Relaxed structures: P42/mnm CrO2(110) on Fm-3m AcH2(110)

4 cells of CrO2(110) on 3 of AcH2(110), with [001] along [001]; the film is strained by +1.2% and +0.4% in the plane and −0.9% along its normal. The learned potential PET-MAD placed the film on the substrate, for up to three pairs of terminations. DFT then relaxed up to 6 Å on each side of the interface, with the rest of the substrate held and the rest of the film rigid, and the same atoms of each slab alone.

The strained slab of P42/mnm CrO2(110) alone (32 Cr and 64 O atoms), relaxed in r2SCAN+rVV10:
96
Lattice="0 5.9013 0 -12.5185 0 0 0 0 25.6" pbc="T T F"
O -7.525 1.414 6.989
O -1.266 1.414 6.989
O -7.525 4.365 6.989
O -1.266 4.365 6.989
O -11.845 2.89 8.048
O -9.463 2.89 8.048
Cr -7.525 2.872 8.008
O -5.586 2.89 8.048
O -3.204 2.89 8.048
Cr -1.266 2.872 8.008
O -11.846 5.841 8.048
O -9.463 5.841 8.048
Cr -7.525 5.822 8.008
O -5.586 5.841 8.048
O -3.204 5.841 8.048
Cr -1.266 5.822 8.008
Cr -10.654 1.419 8.29
Cr -4.395 1.419 8.29
Cr -10.654 4.37 8.29
Cr -4.395 4.37 8.29
O -7.525 1.413 9.352
O -1.266 1.413 9.352
O -7.525 4.364 9.352
O -1.266 4.364 9.352
O -10.654 1.416 10.045
O -4.395 1.416 10.045
O -10.654 4.367 10.045
O -4.395 4.367 10.045
Cr -7.525 1.424 11.202
Cr -1.266 1.424 11.202
O -8.758 2.894 11.239
O -6.292 2.894 11.239
O -2.498 2.894 11.239
O -0.033 2.894 11.239
Cr -7.525 4.375 11.202
Cr -1.266 4.375 11.202
O -8.758 5.845 11.239
O -6.292 5.845 11.239
O -2.498 5.845 11.239
O -0.033 5.845 11.239
Cr -10.654 2.889 11.297
Cr -4.395 2.889 11.297
Cr -10.654 5.84 11.297
Cr -4.395 5.84 11.297
O -10.654 1.416 12.475
O -4.395 1.416 12.475
O -10.654 4.366 12.475
O -4.395 4.366 12.475
O -7.525 1.416 13.125
O -1.266 1.416 13.125
O -7.525 4.366 13.125
O -1.266 4.366 13.125
Cr -10.654 1.416 14.343
Cr -4.395 1.416 14.343
O -11.89 2.891 14.343
O -9.419 2.891 14.343
Cr -7.525 2.891 14.343
O -5.63 2.891 14.343
O -3.16 2.891 14.343
Cr -1.266 2.891 14.343
Cr -10.654 4.366 14.343
Cr -4.395 4.366 14.343
O -11.89 5.842 14.343
O -9.419 5.842 14.343
Cr -7.525 5.842 14.343
O -5.63 5.842 14.343
O -3.16 5.842 14.343
Cr -1.266 5.842 14.343
O -7.525 1.416 15.562
O -1.266 1.416 15.562
O -7.525 4.366 15.562
O -1.266 4.366 15.562
O -10.654 1.416 16.211
O -4.395 1.416 16.211
O -10.654 4.366 16.211
O -4.395 4.366 16.211
Cr -7.525 1.416 17.43
Cr -1.266 1.416 17.43
Cr -10.654 2.891 17.43
O -8.76 2.891 17.43
O -6.289 2.891 17.43
Cr -4.395 2.891 17.43
O -2.501 2.891 17.43
O -0.03 2.891 17.43
Cr -7.525 4.366 17.43
Cr -1.266 4.366 17.43
Cr -10.654 5.842 17.43
O -8.76 5.842 17.43
O -6.289 5.842 17.43
Cr -4.395 5.842 17.43
O -2.501 5.842 17.43
O -0.03 5.842 17.43
O -10.654 1.416 18.648
O -4.395 1.416 18.648
O -10.654 4.366 18.648
O -4.395 4.366 18.648
